Relaxed structures from a DFT study of S on Si's site in TiSi2 (Fddd)

They can include metastable forms and reference structures, such as a clean host or a free molecule. Learned potentials proposed many of the starting structures, and made any amorphous part.

A periodic cell (SSi63Ti32), relaxed in PBEsol:
96
Lattice="0 8.1787 -8.4994 0 -8.1787 -8.4994 -9.5211 8.1787 0" pbc="T T T"
Si -1.19 -0.696 -14.876
Ti -1.19 2.121 -14.876
Si -3.651 3.316 -14.882
Si -5.952 4.791 -14.874
Ti -8.329 6.134 -14.872
Si -8.334 8.874 -14.871
Si -2.377 -1.34 -12.753
Si -2.373 1.337 -12.763
Ti -2.345 4.104 -12.828
Si -4.751 5.429 -12.763
Si -4.772 2.743 -12.74
Ti -7.14 4.09 -12.741
Si -9.518 5.42 -12.748
Si -7.137 6.832 -12.749
Ti -9.518 8.17 -12.747
Si -7.135 9.51 -12.747
Si -9.497 10.918 -12.732
Si -1.185 -4.801 -10.615
Ti -1.187 -2.045 -10.632
Si -3.57 -0.714 -10.628
Si -5.95 0.701 -10.626
Si -1.191 0.707 -10.63
Ti -8.333 2.035 -10.618
Ti -3.567 2.035 -10.634
Si -5.95 3.381 -10.626
Si -1.194 3.377 -10.637
Si -8.342 4.788 -10.602
Si -3.558 4.788 -10.65
Ti -5.95 6.121 -10.626
Ti -1.192 6.134 -10.62
Si -8.321 7.462 -10.63
Si -3.579 7.462 -10.623
Si -5.95 8.876 -10.626
Ti -8.329 10.215 -10.62
Si -8.307 12.955 -10.589
Si -2.448 -2.743 -8.587
Si -0.006 -6.841 -8.489
Si -2.403 -5.44 -8.52
Si -4.77 -1.325 -8.487
Ti -7.14 -0.003 -8.498
Ti -2.378 -0.011 -8.503
Si -4.756 1.334 -8.51
Si -0.002 1.335 -8.498
Si -7.128 2.743 -8.512
Si -2.384 2.748 -8.508
Ti -4.76 4.089 -8.51
Ti -0.004 4.083 -8.496
Si -7.148 5.429 -8.489
Si -2.382 5.42 -8.503
Si -4.763 6.832 -8.504
Si -0.002 6.839 -8.499
Si -9.515 6.884 -8.516
Ti -7.142 8.178 -8.501
Ti -2.382 8.17 -8.505
Si -4.765 9.51 -8.505
Si -7.14 10.929 -8.495
Si -7.135 13.608 -8.491
Ti -0.033 -4.074 -8.424
S -1.19 -3.349 -6.377
Ti -3.514 -2.083 -6.38
Si -5.952 -0.708 -6.371
Si -1.189 -0.645 -6.377
Si -3.574 0.706 -6.382
Ti -5.945 2.034 -6.381
Ti -1.189 2.058 -6.376
Si -8.249 3.316 -6.37
Si -3.571 3.38 -6.382
Si -5.948 4.791 -6.378
Si -1.189 4.802 -6.376
Ti -8.387 6.095 -6.372
Ti -3.571 6.133 -6.379
Si -5.948 7.47 -6.382
Si -8.325 8.885 -6.372
Si -3.567 8.874 -6.381
Ti -5.955 10.212 -6.372
Si -8.329 11.558 -6.37
Ti -4.757 -0.001 -4.252
Ti -0.001 -0.012 -4.251
Si -2.377 1.335 -4.255
Si -4.76 2.751 -4.257
Ti -2.375 4.083 -4.256
Si -4.765 5.429 -4.261
Si -7.13 6.853 -4.265
Ti -4.76 8.175 -4.255
Si -2.384 -1.295 -4.237
Ti -7.139 4.095 -4.244
Si -9.452 5.435 -4.166
Si -7.144 9.512 -4.243
Si -9.516 10.926 -4.245
Si -3.592 4.776 -2.163
Si -1.188 0.707 -2.123
Ti -3.571 2.037 -2.133
Si -5.95 3.368 -2.127
Ti -5.95 6.128 -2.126
Si -8.33 7.465 -2.125
Ti -4.761 4.095 -0.009
